Relaxed crystal structures

Nb3S5 (P1), relaxed in r2SCAN:
{"group": "P1", "cell": {"a": 7.903, "b": 8.895, "c": 9.233, "alpha": 93.97, "beta": 94.82, "gamma": 113.5}, "sites": [["Nb", "1a", 0, 0, 0], ["Nb", "1a", 0.0322, 0.8972, 0.5028], ["Nb", "1a", 0.1424, 0.3089, 0.6033], ["Nb", "1a", 0.234, 0.7053, 0.7025], ["Nb", "1a", 0.3404, 0.1043, 0.8012], ["Nb", "1a", 0.4364, 0.5033, 0.895], ["Nb", "1a", 0.5451, 0.9084, 0.002], ["Nb", "1a", 0.5922, 0.3946, 0.5972], ["Nb", "1a", 0.6395, 0.3035, 0.1061], ["Nb", "1a", 0.7407, 0.7069, 0.2005], ["Nb", "1a", 0.84, 0.1035, 0.2998], ["Nb", "1a", 0.9358, 0.5041, 0.4033], ["S", "1a", 0.0061, 0.0543, 0.733], ["S", "1a", 0.0451, 0.9532, 0.2487], ["S", "1a", 0.1079, 0.4531, 0.8308], ["S", "1a", 0.1325, 0.3571, 0.3421], ["S", "1a", 0.2093, 0.8547, 0.9333], ["S", "1a", 0.2298, 0.7527, 0.443], ["S", "1a", 0.3051, 0.2537, 0.0304], ["S", "1a", 0.3254, 0.1427, 0.5353], ["S", "1a", 0.4135, 0.657, 0.1258], ["S", "1a", 0.431, 0.567, 0.6347], ["S", "1a", 0.5103, 0.0508, 0.2306], ["S", "1a", 0.5321, 0.9546, 0.7403], ["S", "1a", 0.6034, 0.453, 0.3316], ["S", "1a", 0.6414, 0.3543, 0.8482], ["S", "1a", 0.7054, 0.8526, 0.4263], ["S", "1a", 0.7324, 0.7477, 0.9322], ["S", "1a", 0.806, 0.2518, 0.5299], ["S", "1a", 0.8384, 0.1701, 0.0402], ["S", "1a", 0.8998, 0.6494, 0.6337], ["S", "1a", 0.934, 0.5557, 0.1444]]}

Nb3SeS3 (P63/m), relaxed in r2SCAN:
{"group": "P6_3/m", "cell": {"a": 9.824, "c": 3.442}, "sites": [["Nb", "6h", 0.4799, 0.104, 0.25], ["Se", "2c", "1/3", "2/3", 0.25], ["S", "6h", 0.3517, 0.2891, 0.25]]}

Tl2Nb3S6 (R32), relaxed in r2SCAN:
{"group": "R32", "cell": {"a": 5.876, "c": 24.211}, "sites": [["Tl", "6c", 0, 0, 0.1665], ["Nb", "3a", 0, 0, 0], ["Nb", "6c", 0, 0, 0.3333], ["S", "18f", 0, 0.3322, 0.6032]]}

Nb5S4 (I4/m), relaxed in r2SCAN:
{"group": "I4/m", "cell": {"a": 9.664, "c": 3.332}, "sites": [["Nb", "2a", 0, 0, 0], ["Nb", "8h", 0.2981, 0.3746, 0], ["S", "8h", 0.0608, 0.2735, 0]]}

Nb3SeS3 (P21/m), relaxed in r2SCAN:
{"group": "P2_1/m", "cell": {"a": 9.918, "b": 3.392, "c": 9.722, "beta": 121.4}, "sites": [["Nb", "2e", 0.1078, 0.25, 0.4854], ["Nb", "2e", 0.3738, 0.25, 0.8869], ["Nb", "2e", 0.5092, 0.25, 0.6258], ["Se", "2e", 0.2737, 0.25, 0.3256], ["S", "2e", 0.0628, 0.25, 0.7127], ["S", "2e", 0.647, 0.25, 0.9417], ["S", "2e", 0.6693, 0.25, 0.3368]]}
